Relaxed structures from a DFT study of these cases:
- an O vacancy with added S near the interface of amorphous Al2O3 on amorphous InGaZnO4
- an O vacancy near the interface of amorphous Al2O3 on amorphous InGaZnO4

They can include metastable forms and reference structures, such as a clean host or a free molecule. Learned potentials proposed many of the starting structures, and made any amorphous part.

A periodic cell (Al52Ga20In20O157SZn20, charge +3, net moment 1 μB), relaxed in r2SCAN:
270
Lattice="11 0 0 0 11 0 0 0 25.6374" pbc="T T T"
Ga 8.261 3.711 0.062
O 7.578 9.436 0.228
O 0.313 9.963 0.21
In 2.571 3.969 0.467
O 5.717 7.147 0.611
Zn 3.515 0.605 0.729
Zn 6.854 0.113 0.822
O 9.006 5.228 1.088
Ga 5.69 5.275 1.066
In 3.621 7.524 1.098
In 9.436 9.154 1.056
O 5.812 3.221 1.153
In 0.032 6.201 1.248
O 1.456 7.778 1.165
O 3.843 5.385 1.337
Zn 0.044 2.971 1.587
O 9.078 3.044 1.621
O 0.234 1.047 1.67
O 3.016 2.244 1.697
O 3.318 9.93 1.704
Zn 1.452 9.698 1.818
O 0.909 4.534 2.234
O 8.7 10.684 2.408
O 5.766 0.33 2.453
O 9.62 7.54 2.519
Ga 5.798 2.177 2.59
O 6.407 5.591 2.837
Zn 8.412 5.866 2.958
Ga 10.287 0.356 3.064
O 4.317 7.76 3.094
O 0.319 9.778 3.433
Ga 2.856 2.111 3.501
Zn 8.877 2.972 3.58
In 4.222 9.961 3.583
O 1.043 6.774 3.714
O 7.194 2.162 3.784
O 4.613 2.769 3.904
Zn 4.966 4.792 3.954
Ga 1.323 4.933 4.021
Ga 10.69 8.004 3.963
O 9.384 4.668 4.245
In 7.329 10.984 4.153
O 1.597 3.078 4.349
Zn 2.878 7.171 4.268
In 6.037 7.406 4.3
O 2.901 0.517 4.439
O 10.071 1.538 4.447
O 3.197 5.25 4.608
O 5.968 9.47 4.572
O 7.935 6.998 4.986
Zn 1.47 10.172 4.991
O 2.916 8.915 5.09
O 8.759 10.129 5.43
Ga 5.779 2.566 5.497
O 6.213 4.37 5.49
Zn 0.177 2.967 5.665
O 10.657 8.21 5.752
O 6.627 1.025 5.939
O 0.862 4.975 5.965
In 8.315 5.101 5.954
O 5.026 6.922 6.11
In 9.735 0.612 6.458
In 2.804 4.19 6.483
Zn 2.856 1.011 6.6
O 4.216 2.495 6.594
In 8.665 8.336 6.585
Zn 0.303 6.633 6.744
O 0.746 10.82 6.655
In 3.88 8.428 6.9
O 9.766 2.689 7.009
O 1.586 2.513 7.096
Zn 5.693 5.505 7.319
O 4.13 10.569 7.265
O 9.409 6.409 7.374
O 1.763 7.804 7.547
In 6.365 10.927 7.649
O 7.445 4.502 7.765
O 7.023 8.918 7.765
Ga 0.789 9.392 7.825
O 8.425 0.506 8.131
O 4.086 4.621 8.101
In 8.102 2.64 8.501
Ga 4.439 2.764 8.536
O 10.08 9.157 8.543
O 6.104 1.943 8.63
In 0.279 3.036 8.705
Zn 8.55 5.587 8.986
O 4.183 8.485 9.005
O 5.954 6.236 9.213
Ga 3.867 10.414 9.157
O 3.383 1.319 9.328
O 1.95 9.867 9.264
O 10.892 1.177 9.541
Zn 2.308 7.815 9.528
O 9.493 3.897 9.582
In 6.278 8.263 9.613
O 1.898 3.86 9.726
O 5.694 10.477 9.805
Ga 9.956 7.988 10.013
In 9.296 10.993 9.98
Zn 1.567 0.533 10.09
O 0.495 7.048 10.146
Ga 4.683 5.312 10.154
O 8.319 7.131 10.179
O 4.622 3.456 10.389
Zn 6.112 1.374 10.555
O 8.072 1.618 10.604
O 3.179 6.435 10.643
Ga 2.946 2.821 10.988
In 1.28 5.397 11.091
O 9.747 9.404 11.251
In 9.313 2.955 11.643
O 2.123 1.318 11.713
O 0.234 3.61 11.751
Zn 7.449 6.326 11.831
O 3.321 9.278 11.84
O 5.393 5.923 11.908
Ga 4.214 7.5 11.917
O 5.871 8.494 11.922
O 5.172 1.179 12.208
O 8.07 4.546 12.297
Zn 4.972 10.294 12.287
O 2.747 4.072 12.427
O 10.077 1.172 12.777
Ga 9.749 8.827 13.007
Ga 0.906 1.078 13.066
Al 1.133 3.84 13.236
O 8.231 7.689 13.156
Zn 4.184 5.032 13.337
O 0.819 5.544 13.338
O 0.51 8.167 13.312
Ga 2.236 9.027 13.32
O 3.326 7.197 13.486
Ga 5.764 1.976 13.704
O 5.601 3.8 13.827
Al 7.357 4.095 13.833
Ga 6.637 8.409 13.754
O 7.644 2.287 13.895
O 1.413 10.604 13.968
O 6.211 10.167 14.058
O 1.294 2.45 14.224
S 9.883 3.989 14.493
Al 0.64 6.813 14.476
O 9.448 9.844 14.495
In 9.12 0.945 14.687
O 7.353 5.462 14.993
O 3.036 9.121 15.082
O 5.728 7.555 15.229
Al 3.603 7.424 15.329
O 5.223 1.394 15.396
O 4.089 5.627 15.399
O 10.163 7.085 15.392
O 1.903 6.65 15.658
Al 1.877 10.313 15.721
Al 6.106 10.87 15.676
O 3.003 3.351 15.914
Al 5.77 5.649 15.895
Al 8.63 6.348 15.946
Al 9.822 8.827 15.906
Al 1.338 2.463 16.041
O 10.413 1.938 16.114
O 7.762 0.228 16.215
Al 2.453 5.013 16.175
O 8.217 8.107 16.328
O 2.086 0.912 16.352
O 0.629 4.18 16.387
O 0.374 9.541 16.423
Al 4.529 2.69 16.471
O 5.724 4.007 16.773
O 5.494 9.674 16.801
Al 9.797 3.488 16.875
Al 6.54 8.169 16.926
O 8.874 5.054 17.152
O 8.07 2.708 17.261
O 3.897 7.598 17.286
O 6.61 6.327 17.387
Al 7.261 4.22 17.636
O 2.657 10.057 17.677
Al 7.878 1.049 17.79
O 2.532 5.174 17.925
Al 4.153 9.24 17.858
O 4.202 1.824 17.956
O 1.424 2.471 18.146
Al 2.54 0.943 18.19
Al 0.902 9.477 18.155
Al 2.741 6.832 18.409
O 10.203 3.376 18.65
Al 1.146 4.247 18.643
O 1.335 7.831 18.592
O 6.453 0.459 18.668
O 9.339 0.73 18.749
O 6.801 8.461 18.699
O 10.185 8.994 18.717
O 0.846 0.125 18.925
Al 10.877 1.728 18.933
O 0.052 5.616 18.966
Al 7.202 6.744 19.142
Al 10.668 7.329 19.348
O 7.468 4.61 19.353
Al 9.406 4.946 19.393
O 8.916 6.721 19.417
Al 5.039 1.386 19.489
O 4.566 9.254 19.629
Al 9.476 10.236 19.724
Al 6.387 9.891 19.809
O 3.312 0.722 19.932
O 3.489 6.694 19.994
O 1.905 4.181 20.345
O 5.958 6.311 20.33
O 5.909 2.719 20.43
O 0.451 1.837 20.625
O 7.979 10.164 20.56
Al 0.991 0.1 20.821
Al 6.117 4.548 20.763
Al 4.877 7.685 20.77
O 5.564 0.249 20.933
O 2.015 9.63 20.862
Al 3.728 10.277 21.033
O 9.727 4.634 21.126
Al 2.974 5.41 21.076
O 0.098 7.36 21.065
O 10.418 10.35 21.164
Al 1.367 2.976 21.532
O 6.252 8.684 21.451
O 4.393 4.499 21.647
Al 6.51 1.597 21.75
Al 1.642 8.088 21.808
Al 0.127 5.708 21.922
O 3.677 8.328 21.997
O 8.19 2.146 22.218
O 1.926 6.275 22.184
Al 7.622 9.507 22.159
O 7.147 4.728 22.282
Al 8.729 3.885 22.365
O 2.744 2.356 22.482
O 1.043 0.324 22.631
O 0.619 4.015 22.677
O 3.878 10.864 22.835
Al 4.157 3.295 22.921
Al 10.617 10.155 22.932
O 9.08 8.995 23.03
O 7.079 0.019 23.126
O 5.594 2.261 23.145
O 0.755 8.755 23.317
Al 2.497 0.814 23.36
O 10.148 5.961 23.366
O 5.067 6.457 23.502
Al 4.18 7.921 23.628
Al 6.592 5.722 23.655
Al 8.409 1.249 23.781
Al 9.382 7.419 23.847
Al 5.363 10.803 23.801
O 9.253 3.654 24.092
O 9.929 0.433 24.175
O 7.653 7.072 24.19
O 5.432 9.089 24.238
Al 0.007 4.176 24.294
O 4.064 3.432 24.682
O 2.89 8.09 24.791
O 2.13 0.676 25.03
Al 5.689 2.587 25.047
O 6.659 4.584 25.056
Al 1.09 8.398 25.051
O 7.51 1.919 25.184
Al 6.615 8.156 25.172
O 5.21 0.76 25.305
O 0.44 2.688 25.283
O 1.048 5.218 25.286
Al 0.378 0.837 25.446
O 10.273 7.693 25.365

A periodic cell (Al52Ga20In20O157SZn20, charge +3, net moment 1 μB), relaxed in r2SCAN:
270
Lattice="11 0 0 0 11 0 0 0 25.6374" pbc="T T T"
Ga 8.261 3.697 0.037
O 7.56 9.422 0.217
O 0.31 9.96 0.192
In 2.573 3.967 0.438
O 5.729 7.141 0.631
Zn 3.495 0.605 0.693
Zn 6.817 0.101 0.775
In 9.424 9.154 1.038
O 5.789 3.207 1.131
O 8.994 5.221 1.083
Ga 5.689 5.266 1.054
In 3.619 7.51 1.078
In 0.02 6.197 1.224
O 1.451 7.772 1.155
O 3.841 5.376 1.327
Zn 0.033 2.981 1.539
O 0.229 1.054 1.642
O 9.063 3.034 1.605
O 3.013 2.242 1.676
O 3.31 9.94 1.689
Zn 1.445 9.691 1.796
O 0.878 4.538 2.235
O 5.774 0.322 2.439
O 8.708 10.675 2.407
O 9.617 7.538 2.516
Ga 5.792 2.17 2.568
O 6.407 5.576 2.836
Ga 10.297 0.359 3.04
Zn 8.414 5.858 2.954
O 4.312 7.763 3.083
O 0.328 9.784 3.429
Ga 2.863 2.111 3.476
Zn 8.868 2.969 3.556
In 4.216 9.956 3.56
O 1.05 6.783 3.729
O 7.177 2.167 3.783
O 4.62 2.762 3.898
Zn 4.977 4.782 3.949
Ga 1.322 4.941 4.007
Ga 10.689 8.01 3.952
In 7.327 10.968 4.127
O 1.625 3.089 4.342
O 9.379 4.653 4.252
Zn 2.882 7.181 4.268
In 6.031 7.402 4.293
O 2.9 0.521 4.431
O 10.069 1.536 4.434
O 3.208 5.257 4.588
O 5.954 9.471 4.571
O 7.927 6.987 4.989
Zn 1.458 10.167 5.003
O 2.922 8.928 5.094
O 8.743 10.101 5.414
Ga 5.831 2.557 5.474
O 6.226 4.372 5.51
Zn 0.18 2.945 5.621
O 10.656 8.206 5.746
O 6.704 1.03 5.948
O 0.873 4.962 5.965
In 8.32 5.098 5.963
O 5.029 6.928 6.116
In 9.696 0.594 6.433
In 2.828 4.166 6.431
Zn 2.922 1.005 6.518
O 4.267 2.485 6.582
In 8.667 8.316 6.576
Zn 0.33 6.638 6.728
O 0.702 10.813 6.654
In 3.893 8.447 6.898
O 1.627 2.47 7.046
O 9.787 2.667 7.005
Zn 5.689 5.502 7.327
O 4.158 10.597 7.27
O 9.431 6.405 7.374
O 1.772 7.831 7.556
In 6.41 10.932 7.655
O 7.482 4.499 7.8
O 7.047 8.916 7.769
Ga 0.785 9.408 7.841
O 4.062 4.612 8.079
O 8.47 0.506 8.171
In 8.132 2.641 8.539
Ga 4.479 2.78 8.518
O 6.131 1.944 8.635
In 0.297 2.939 8.617
O 10.1 9.179 8.609
Zn 8.6 5.596 9
O 4.208 8.517 9.002
O 5.976 6.25 9.207
Ga 3.903 10.448 9.159
O 1.98 9.914 9.252
O 3.431 1.353 9.409
Zn 2.351 7.881 9.542
O 9.594 3.897 9.605
In 6.298 8.279 9.621
O 10.909 1.212 9.688
O 1.828 3.718 9.785
O 5.737 10.486 9.794
Ga 9.99 8.009 10.073
In 9.316 10.998 10.052
Zn 1.586 0.505 10.176
Ga 4.756 5.335 10.208
O 0.553 7.095 10.158
O 8.361 7.131 10.207
O 4.669 3.49 10.372
Zn 6.148 1.368 10.569
O 8.098 1.663 10.614
O 3.224 6.452 10.62
In 1.371 5.381 10.913
Ga 3.045 2.761 10.98
O 9.808 9.401 11.34
In 9.386 3.027 11.635
O 2.069 1.395 11.769
O 3.308 9.281 11.823
O 5.407 5.96 11.938
Zn 7.481 6.37 11.873
Ga 4.234 7.529 11.94
O 5.896 8.516 11.935
O 0.09 4.22 12.118
O 5.11 1.185 12.17
O 7.996 4.527 12.231
O 2.764 4.131 12.337
Zn 4.959 10.294 12.327
O 10.055 1.284 12.742
Ga 0.86 1.073 13.109
Ga 9.818 8.784 13.107
O 8.259 7.678 13.224
Al 1.325 3.913 13.349
Ga 2.228 8.973 13.32
Zn 4.158 5.095 13.375
O 0.538 7.956 13.356
O 3.3 7.24 13.496
Ga 5.721 1.946 13.692
O 5.514 3.766 13.74
Al 7.255 4.075 13.767
Ga 6.672 8.445 13.797
O 7.585 2.29 13.896
O 1.316 10.534 13.917
O 6.21 10.205 14.043
O 1.127 2.474 14.238
S 9.746 4.526 14.308
O 1.388 5.275 14.376
O 9.469 9.884 14.522
In 9.11 1.021 14.708
Al 0.722 6.854 14.778
O 7.25 5.486 14.892
O 3.103 9.23 15.029
O 5.675 7.593 15.203
O 5.173 1.398 15.382
O 4.047 5.677 15.352
Al 3.664 7.527 15.37
O 10.212 7.213 15.58
Al 1.873 10.341 15.694
Al 6.098 10.901 15.675
Al 8.636 6.371 15.787
O 2.924 3.374 15.86
Al 5.715 5.652 15.887
Al 2.349 5.076 16.023
O 1.992 6.97 15.975
Al 9.762 8.92 16.026
Al 1.246 2.479 16.082
O 7.757 0.228 16.21
O 10.366 1.926 16.154
O 8.117 8.122 16.22
O 2.076 0.941 16.307
Al 4.445 2.713 16.436
O 0.374 9.613 16.413
O 0.525 4.152 16.588
O 5.682 4.006 16.711
O 5.494 9.715 16.793
Al 9.782 3.462 16.901
Al 6.472 8.158 16.92
O 8.813 5.02 16.964
O 8.016 2.698 17.246
O 4.033 7.653 17.302
O 6.568 6.312 17.361
Al 7.229 4.227 17.574
O 2.653 10.077 17.654
Al 7.859 1.049 17.79
O 2.544 5.18 17.816
O 4.174 1.844 17.931
Al 4.166 9.301 17.867
Al 0.899 9.485 18.126
Al 2.516 0.954 18.17
O 1.384 2.431 18.159
Al 2.724 6.854 18.254
Al 1.137 4.263 18.491
O 1.325 7.854 18.603
O 10.129 8.978 18.608
O 6.431 0.456 18.663
O 10.093 3.348 18.691
O 6.784 8.451 18.685
O 9.309 0.708 18.751
O 0.817 0.103 18.929
Al 10.837 1.724 18.936
O 0.033 5.597 18.957
Al 7.185 6.719 19.103
O 7.448 4.627 19.298
Al 10.655 7.314 19.299
Al 9.398 4.923 19.418
O 8.904 6.7 19.361
Al 5.022 1.401 19.458
O 4.559 9.286 19.628
Al 9.463 10.204 19.69
Al 6.378 9.889 19.802
O 3.307 0.734 19.905
O 3.477 6.705 19.881
O 1.899 4.165 20.25
O 5.949 6.316 20.315
O 5.896 2.731 20.4
O 7.973 10.138 20.547
O 0.419 1.819 20.63
Al 6.09 4.557 20.731
Al 4.842 7.685 20.707
Al 0.966 0.087 20.81
O 5.553 0.264 20.928
O 2.024 9.643 20.862
Al 2.952 5.414 20.951
O 0.055 7.375 21.031
Al 3.724 10.306 21.009
O 9.688 4.652 21.148
O 10.412 10.294 21.133
O 6.219 8.683 21.439
Al 1.367 2.991 21.462
O 4.362 4.517 21.599
Al 6.482 1.615 21.724
Al 1.632 8.079 21.76
Al 0.12 5.714 21.883
O 3.659 8.271 21.974
O 1.911 6.265 22.087
Al 7.603 9.482 22.141
O 8.168 2.123 22.21
O 7.117 4.71 22.261
O 2.731 2.35 22.436
Al 8.694 3.859 22.353
O 1.015 0.301 22.625
O 0.628 4.02 22.631
O 3.857 10.852 22.818
Al 4.129 3.314 22.881
Al 10.602 10.124 22.907
O 9.062 8.976 23.018
O 5.576 2.283 23.118
O 7.06 10.988 23.125
Al 2.474 0.817 23.326
O 0.742 8.727 23.296
O 10.205 5.97 23.373
Al 6.584 5.701 23.643
O 5.053 6.423 23.563
Al 4.164 7.887 23.603
Al 8.376 1.201 23.76
Al 9.385 7.406 23.832
Al 5.342 10.771 23.777
O 9.24 3.688 24.068
O 9.905 0.408 24.158
Al 0.002 4.205 24.242
O 7.654 7.047 24.175
O 5.411 9.062 24.227
O 4.046 3.432 24.65
O 2.881 8.075 24.778
O 2.115 0.693 25.002
Al 5.674 2.588 25.011
O 6.654 4.565 25.047
Al 1.084 8.39 25.03
O 7.498 1.909 25.159
O 0.407 2.694 25.244
Al 6.604 8.131 25.153
O 5.194 0.752 25.273
O 1.052 5.211 25.276
Al 0.359 0.838 25.407
O 10.26 7.689 25.361

A periodic cell (Al52Ga20In20O157SZn20, charge +4), relaxed in r2SCAN:
270
Lattice="11 0 0 0 11 0 0 0 25.6374" pbc="T T T"
O 0.207 9.898 0.205
Ga 8.291 3.631 0.296
O 7.514 9.441 0.311
O 5.496 7.132 0.357
In 2.53 3.949 0.495
Zn 6.874 0.213 0.728
Zn 3.513 0.552 0.687
Ga 5.66 5.31 0.981
O 8.889 5.262 0.989
In 10.882 6.112 1.111
In 3.493 7.492 1.117
O 1.34 7.711 1.124
In 9.382 9.078 1.065
O 5.921 3.277 1.181
O 3.818 5.349 1.387
O 9.117 2.606 1.621
O 0.415 0.943 1.734
O 3.109 2.216 1.664
Zn 0.017 2.882 1.665
O 3.291 9.878 1.679
Zn 1.419 9.692 1.772
O 0.904 4.512 2.168
O 5.788 0.316 2.421
O 9.63 7.481 2.496
O 8.741 10.599 2.468
Ga 5.778 2.153 2.559
O 6.4 5.683 2.746
Zn 8.418 5.771 2.843
Ga 10.314 0.331 3.052
O 4.355 7.758 3.052
O 0.345 9.738 3.413
Ga 2.863 2.078 3.45
Zn 8.873 2.914 3.499
In 4.25 9.955 3.525
O 1.132 6.78 3.724
O 7.156 2.165 3.8
Zn 4.985 4.781 3.799
O 4.61 2.771 3.886
Ga 1.374 4.948 3.939
Ga 10.739 7.968 3.892
In 7.354 10.971 4.133
O 9.427 4.614 4.166
In 6.101 7.412 4.233
O 1.645 3.101 4.302
Zn 2.957 7.175 4.283
O 2.925 0.513 4.427
O 10.114 1.508 4.453
O 3.266 5.25 4.568
O 5.98 9.466 4.559
O 7.971 6.991 4.984
Zn 1.467 10.115 4.967
O 2.976 8.93 5.07
Ga 5.856 2.566 5.408
O 6.297 4.371 5.378
O 8.738 10.165 5.503
Zn 0.182 2.986 5.566
O 10.734 8.273 5.679
O 6.649 1.025 5.931
O 0.927 5.002 5.925
In 8.457 5.105 5.901
O 5.085 6.955 6.074
In 2.848 4.178 6.385
In 9.789 0.628 6.467
Zn 2.911 1.031 6.479
In 8.737 8.329 6.528
O 4.296 2.567 6.606
Zn 0.456 6.722 6.64
O 0.836 10.876 6.629
In 3.989 8.511 6.842
O 9.779 2.743 6.941
O 1.647 2.533 7.027
Zn 5.784 5.422 7.005
O 4.182 10.647 7.247
O 9.567 6.437 7.258
O 1.856 7.888 7.56
In 6.516 10.96 7.639
O 7.475 4.674 7.745
O 7.096 8.919 7.735
Ga 0.927 9.501 7.843
O 4.225 4.737 8.054
O 8.522 0.595 8.186
Ga 4.541 2.776 8.512
In 8.181 2.77 8.531
In 0.312 3.026 8.588
O 10.241 9.286 8.568
O 6.212 2.037 8.652
Zn 8.784 5.677 8.884
O 4.289 8.492 8.945
Ga 3.969 10.484 9.112
O 2.102 9.948 9.3
O 3.493 1.412 9.422
O 0.045 1.182 9.474
O 9.651 4.014 9.47
Zn 2.457 7.901 9.54
In 6.353 8.344 9.585
O 1.947 3.825 9.684
O 5.783 10.554 9.704
Ga 4.624 5.357 9.816
O 6.175 6.266 9.902
In 9.422 0.113 10.05
O 8.558 7.275 9.99
Ga 10.154 8.145 10.019
Zn 1.678 0.587 10.16
O 0.691 7.181 10.228
O 4.665 3.59 10.386
Zn 6.226 1.366 10.556
O 8.171 1.738 10.607
O 3.358 6.444 10.684
In 1.244 5.35 10.856
Ga 3.061 2.85 10.95
O 9.918 9.491 11.318
Zn 7.618 6.436 11.469
O 5.854 8.578 11.724
O 2.108 1.497 11.781
O 0.045 3.892 11.856
Ga 4.27 7.583 11.926
O 3.317 9.304 11.908
In 9.145 2.942 12.017
O 5.268 1.207 12.2
O 8.05 4.693 12.233
O 2.646 4.281 12.377
Zn 5.021 10.326 12.363
O 10.125 1.139 12.762
O 5.853 6.326 12.848
Ga 9.761 8.813 13.049
Ga 0.918 1.037 13.113
O 8.281 7.685 13.058
Al 1.165 3.801 13.168
Al 6.828 4.912 13.432
Zn 4.052 5.176 13.411
O 0.534 8.029 13.373
Ga 2.225 8.988 13.353
O 3.344 7.163 13.487
Ga 5.952 2.063 13.669
O 7.795 2.2 13.723
O 5.478 3.825 13.657
Ga 6.555 8.108 13.655
O 0.46 5.28 14.005
O 6.125 9.93 14.019
O 1.409 10.567 13.997
O 1.155 2.482 14.244
O 9.502 9.794 14.56
In 9.077 0.854 14.691
Al 0.651 6.932 14.748
S 10.22 4.51 14.771
O 7.326 5.52 15.007
O 3.004 9.087 15.108
O 5.233 1.39 15.309
O 4.165 5.626 15.412
Al 3.709 7.466 15.392
O 5.669 7.545 15.352
Al 6.03 10.776 15.573
O 2.008 6.6 15.723
O 10.217 7.149 15.679
Al 1.866 10.294 15.785
O 2.849 3.381 15.951
Al 5.809 5.673 15.985
Al 8.652 6.286 15.995
Al 1.155 2.42 16.072
O 0.042 4.127 16.119
Al 9.756 8.866 16.075
O 7.677 0.094 16.178
O 10.276 1.811 16.178
O 2.039 0.934 16.35
Al 2.733 5.08 16.28
O 8.16 8.055 16.349
Al 4.439 2.613 16.436
O 0.377 9.527 16.469
O 5.596 3.984 16.768
O 5.428 9.67 16.786
Al 9.472 3.184 17.014
Al 6.499 8.176 16.961
O 8.695 4.836 17.076
O 7.799 2.532 17.28
O 3.897 7.584 17.373
O 6.562 6.292 17.47
Al 7.098 4.1 17.701
O 2.623 10.047 17.658
Al 7.73 0.862 17.791
Al 4.141 9.261 17.906
O 4.114 1.807 17.961
O 2.551 5.177 18.004
O 1.252 2.576 18.055
Al 2.473 0.929 18.201
Al 0.906 9.427 18.207
Al 2.811 6.842 18.575
O 1.327 7.748 18.603
O 6.318 0.376 18.687
O 9.244 0.584 18.69
O 9.903 3.202 18.71
O 6.769 8.458 18.722
O 10.16 8.913 18.681
Al 1.248 4.24 18.802
O 0.802 0.146 18.863
Al 10.736 1.662 18.931
O -0.001 5.463 18.866
Al 7.152 6.743 19.165
O 8.889 6.622 19.298
Al 10.641 7.211 19.285
O 7.41 4.519 19.379
Al 9.326 4.828 19.376
Al 4.965 1.341 19.541
O 4.497 9.333 19.625
Al 9.392 10.126 19.709
Al 6.273 9.836 19.874
O 3.204 0.727 19.961
O 3.486 6.643 20.183
O 5.846 2.694 20.45
O 5.971 6.255 20.38
O 1.904 4.138 20.453
O 0.409 1.83 20.577
O 7.908 10.125 20.556
O 1.894 9.576 20.742
Al 0.943 0.086 20.776
Al 6.12 4.489 20.796
O 5.529 0.257 20.977
O 0.048 7.279 21.009
Al 3.636 10.19 21.027
O 9.73 4.601 21.072
O 10.36 10.341 21.121
Al 4.935 7.443 21.234
Al 2.927 5.372 21.251
O 6.202 8.694 21.503
Al 1.27 2.914 21.591
O 4.361 4.454 21.749
Al 6.552 1.586 21.766
Al 1.562 8.073 21.783
Al 0.011 5.684 21.946
O 3.548 8.443 22.015
O 8.174 2.301 22.224
Al 7.563 9.577 22.194
O 7.109 4.782 22.312
O 1.805 6.252 22.273
Al 8.764 4.104 22.475
O 0.993 0.312 22.57
O 2.638 2.345 22.567
O 0.481 3.967 22.705
O 3.816 10.873 22.814
Al 10.547 10.167 22.908
Al 4.105 3.204 22.955
O 5.032 6.71 23.042
O 9.022 9.014 23.029
O 7.087 0.111 23.088
O 5.528 2.165 23.157
O 9.733 5.865 23.193
O 0.691 8.757 23.273
Al 2.425 0.752 23.363
Al 6.451 5.802 23.61
Al 4.101 8.127 23.655
Al 5.346 10.997 23.73
Al 8.542 1.535 23.81
Al 9.213 7.402 23.805
O 9.943 0.486 24.173
O 9.262 3.457 24.191
O 7.485 7.159 24.166
O 5.378 9.246 24.237
Al 0.026 3.911 24.367
O 4.03 3.445 24.701
O 2.807 8.081 24.793
O 2.092 0.497 25.021
O 6.496 4.614 24.966
Al 0.993 8.364 25.013
Al 5.696 2.674 25.056
O 7.462 1.95 25.196
O 0.962 5.137 25.205
Al 6.517 8.266 25.169
O 5.183 0.833 25.317
O 10.202 7.638 25.259
O 0.558 2.564 25.362
Al 0.375 0.738 25.497
